Relaxed structures from a DFT study of BHCl2 adsorbed on Mo(110)

They can include metastable forms and reference structures, such as a clean host or a free molecule. Learned potentials proposed many of the starting structures, and made any amorphous part.

A slab (BCl2HMo64), relaxed in rev-vdW-DF2 with the first 32 atoms held:
68
Lattice="10.9074 0 0 -3.6358 10.2836 0 0 0 22.5" pbc="T T F"
Mo 0 0 6
Mo 2.727 0 6
Mo 5.454 0 6
Mo 8.181 0 6
Mo -0.909 2.571 6
Mo 1.818 2.571 6
Mo 4.545 2.571 6
Mo 7.272 2.571 6
Mo -1.818 5.142 6
Mo 0.909 5.142 6
Mo 3.636 5.142 6
Mo 6.363 5.142 6
Mo -2.727 7.713 6
Mo 0 7.713 6
Mo 2.727 7.713 6
Mo 5.454 7.713 6
Mo 0.909 1.285 8.226
Mo 3.636 1.285 8.226
Mo 6.363 1.285 8.226
Mo 9.089 1.285 8.226
Mo 0 3.856 8.226
Mo 2.727 3.856 8.226
Mo 5.454 3.856 8.226
Mo 8.181 3.856 8.226
Mo -0.909 6.427 8.226
Mo 1.818 6.427 8.226
Mo 4.545 6.427 8.226
Mo 7.272 6.427 8.226
Mo -1.818 8.998 8.226
Mo 0.909 8.998 8.226
Mo 3.636 8.998 8.226
Mo 6.363 8.998 8.226
Mo 1.808 2.544 10.433
Mo 5.453 0.004 10.461
Mo -0.911 2.576 10.466
Mo 4.538 2.574 10.47
Mo 7.261 2.579 10.467
Mo -1.813 5.143 10.452
Mo 0.922 5.139 10.467
Mo 6.358 5.141 10.479
Mo 3.639 5.151 10.468
Mo -2.724 7.713 10.463
Mo 0.009 7.709 10.466
Mo 2.735 7.708 10.471
Mo 5.463 7.727 10.451
Mo -0.906 10.279 10.463
Mo 4.539 10.281 10.467
Mo 7.271 10.282 10.469
Mo 0.907 1.272 12.589
Mo 3.641 1.266 12.608
Mo 6.357 1.308 12.605
Mo 9.092 1.284 12.601
Mo 2.715 3.808 12.589
Mo -0.033 3.858 12.588
Mo 8.195 3.863 12.614
Mo -0.901 6.42 12.59
Mo 7.31 6.442 12.566
Mo 4.527 6.452 12.642
Mo -1.818 9.004 12.601
Mo 0.907 9.029 12.595
Mo 3.644 9 12.599
Mo 6.36 9.004 12.6
Mo 5.538 3.844 12.666
Mo 1.812 6.452 12.689
B 3.046 5.256 14.334
H 2.804 4.012 14.523
Cl 4.934 5.361 14.909
Cl 1.917 6.299 15.364

A slab (BCl2HMo64), relaxed in rev-vdW-DF2 with the first 32 atoms held:
68
Lattice="10.9074 0 0 -3.6358 10.2836 0 0 0 22.5" pbc="T T F"
Mo 0 0 6
Mo 2.727 0 6
Mo 5.454 0 6
Mo 8.181 0 6
Mo -0.909 2.571 6
Mo 1.818 2.571 6
Mo 4.545 2.571 6
Mo 7.272 2.571 6
Mo -1.818 5.142 6
Mo 0.909 5.142 6
Mo 3.636 5.142 6
Mo 6.363 5.142 6
Mo -2.727 7.713 6
Mo 0 7.713 6
Mo 2.727 7.713 6
Mo 5.454 7.713 6
Mo 0.909 1.285 8.226
Mo 3.636 1.285 8.226
Mo 6.363 1.285 8.226
Mo 9.089 1.285 8.226
Mo 0 3.856 8.226
Mo 2.727 3.856 8.226
Mo 5.454 3.856 8.226
Mo 8.181 3.856 8.226
Mo -0.909 6.427 8.226
Mo 1.818 6.427 8.226
Mo 4.545 6.427 8.226
Mo 7.272 6.427 8.226
Mo -1.818 8.998 8.226
Mo 0.909 8.998 8.226
Mo 3.636 8.998 8.226
Mo 6.363 8.998 8.226
Mo 0 0.003 10.468
Mo 5.443 0.008 10.469
Mo 8.18 0 10.454
Mo -0.909 2.571 10.455
Mo 1.829 2.557 10.47
Mo 4.535 2.578 10.47
Mo 7.261 2.579 10.469
Mo -1.815 5.139 10.458
Mo 0.911 5.141 10.453
Mo 3.652 5.136 10.47
Mo 6.372 5.144 10.462
Mo -2.727 7.713 10.472
Mo 0.003 7.711 10.458
Mo 2.726 7.713 10.455
Mo 5.451 7.712 10.468
Mo -0.908 10.274 10.462
Mo 0.882 1.28 12.584
Mo 6.398 1.261 12.575
Mo 9.089 1.281 12.606
Mo -0.019 3.861 12.605
Mo 2.658 3.906 12.622
Mo 8.213 3.856 12.595
Mo -0.906 6.425 12.595
Mo 1.807 6.444 12.605
Mo 7.279 6.434 12.589
Mo 4.541 6.455 12.584
Mo -1.821 8.989 12.589
Mo 0.92 8.968 12.595
Mo 3.64 9 12.606
Mo 6.358 9.002 12.601
Mo 3.656 1.25 12.69
Mo 5.494 3.849 12.69
B 3.852 3.061 14.393
H 2.819 3.791 14.575
Cl 3.538 1.393 15.215
Cl 5.32 3.913 15.215

A slab (BCl2HMo64), relaxed in rev-vdW-DF2 with the first 32 atoms held:
68
Lattice="10.9074 0 0 -3.6358 10.2836 0 0 0 22.5" pbc="T T F"
Mo 0 0 6
Mo 2.727 0 6
Mo 5.454 0 6
Mo 8.181 0 6
Mo -0.909 2.571 6
Mo 1.818 2.571 6
Mo 4.545 2.571 6
Mo 7.272 2.571 6
Mo -1.818 5.142 6
Mo 0.909 5.142 6
Mo 3.636 5.142 6
Mo 6.363 5.142 6
Mo -2.727 7.713 6
Mo 0 7.713 6
Mo 2.727 7.713 6
Mo 5.454 7.713 6
Mo 0.909 1.285 8.226
Mo 3.636 1.285 8.226
Mo 6.363 1.285 8.226
Mo 9.089 1.285 8.226
Mo 0 3.856 8.226
Mo 2.727 3.856 8.226
Mo 5.454 3.856 8.226
Mo 8.181 3.856 8.226
Mo -0.909 6.427 8.226
Mo 1.818 6.427 8.226
Mo 4.545 6.427 8.226
Mo 7.272 6.427 8.226
Mo -1.818 8.998 8.226
Mo 0.909 8.998 8.226
Mo 3.636 8.998 8.226
Mo 6.363 8.998 8.226
Mo 2.727 0 10.455
Mo 8.171 0.007 10.47
Mo 10.896 0.008 10.469
Mo -0.9 2.573 10.462
Mo 1.821 2.568 10.458
Mo 4.546 2.57 10.453
Mo 7.288 2.565 10.47
Mo 0.909 5.142 10.472
Mo 3.639 5.14 10.458
Mo 6.362 5.142 10.455
Mo 9.087 5.141 10.468
Mo -2.727 7.713 10.454
Mo 0 7.715 10.468
Mo 2.728 7.703 10.462
Mo 5.443 7.72 10.469
Mo 1.829 10.27 10.47
Mo 0.941 1.285 12.595
Mo 3.616 1.29 12.605
Mo 6.295 1.333 12.622
Mo 0.008 3.863 12.59
Mo 2.729 3.854 12.595
Mo 5.443 3.873 12.605
Mo 8.176 3.884 12.584
Mo -0.914 6.431 12.602
Mo 1.814 6.417 12.589
Mo 4.556 6.397 12.595
Mo 7.277 6.429 12.605
Mo -1.818 8.993 12.605
Mo 0.881 8.993 12.584
Mo 6.397 8.974 12.574
Mo 9.13 1.278 12.691
Mo 3.656 8.961 12.691
B 7.486 0.489 14.393
H 6.454 1.219 14.576
Cl 8.955 1.34 15.217
Cl 3.535 9.105 15.217
